Relaxed point defects in Cu2HgGeS4 (Pmn21)

Each is one defect in a periodic cell, named by the atoms that it adds and removes. Nearby atoms may have rearranged, and its site needn't be the most stable one. Unless it was free, the lattice is the bulk crystal's, which may come from another functional.

One S vacancy (Cu16Ge8Hg8S31), relaxed in HSE06:
63
Lattice="7.733 6.5957 -6.3413 0 -13.1913 0 -15.466 -13.1913 0" pbc="T T T"
Hg -3.933 -15.531 -6.316
Ge -7.733 -15.309 -6.332
Cu -5.804 -12.092 -6.337
Hg -3.812 -8.813 -6.307
Hg 3.812 -8.813 -6.307
Cu -1.934 -5.472 -6.327
Cu 1.934 -5.472 -6.327
Hg 3.933 -2.34 -6.316
Ge 0 -2.167 -6.323
Cu 5.804 1.1 -6.337
Cu -2.382 -12.442 -6.187
Cu -5.863 -5.449 -6.199
Cu 5.863 -5.449 -6.199
Cu 2.382 0.749 -6.187
S 0 -8.643 -4.365
S -7.733 -15.168 -4.133
S -7.733 -8.579 -4.117
S 0 -1.967 -4.097
S -9.822 -12.161 -4.016
S -5.644 -12.161 -4.016
S -2.088 -12.166 -3.983
S -2.114 -5.583 -4.013
S 2.114 -5.583 -4.013
S 2.088 1.026 -3.983
S -9.67 -18.637 -3.858
S -5.796 -5.445 -3.858
S -3.84 -15.53 -3.777
S -3.874 -8.917 -3.758
S 3.874 -8.917 -3.758
S 3.84 -2.339 -3.777
Cu -9.675 -20.873 -3.222
Ge -11.567 -17.692 -3.182
Cu -9.682 -14.357 -3.2
Cu -5.784 -14.357 -3.2
Ge -3.876 -11.083 -3.178
Cu -1.879 -7.798 -3.245
Cu 1.879 -7.798 -3.245
Cu -5.791 -7.682 -3.222
Ge -3.899 -4.501 -3.182
Hg 0 -4.346 -3.152
Ge 3.876 2.109 -3.178
Cu -1.936 -14.339 -3.106
Hg -7.733 -10.932 -3.139
Hg 0 -10.811 -3.124
Cu 1.936 -1.147 -3.106
Hg -7.733 -17.327 -2.31
S -13.702 -20.853 -0.897
S -9.507 -20.924 -0.877
S -11.624 -17.783 -0.935
S -9.506 -14.209 -0.898
S -5.96 -14.209 -0.898
S -11.627 -11.288 -0.939
S -3.839 -11.288 -0.939
S -5.959 -7.732 -0.877
S -1.764 -7.662 -0.897
S -3.842 -4.592 -0.935
S -13.692 -14.224 -0.791
S -1.774 -14.224 -0.791
S -7.733 -10.915 -0.585
S 0 -10.872 -0.619
S 0 -4.303 -0.605
Ge -7.733 -15.49 -0.328
Ge 0 -2.145 -0.004
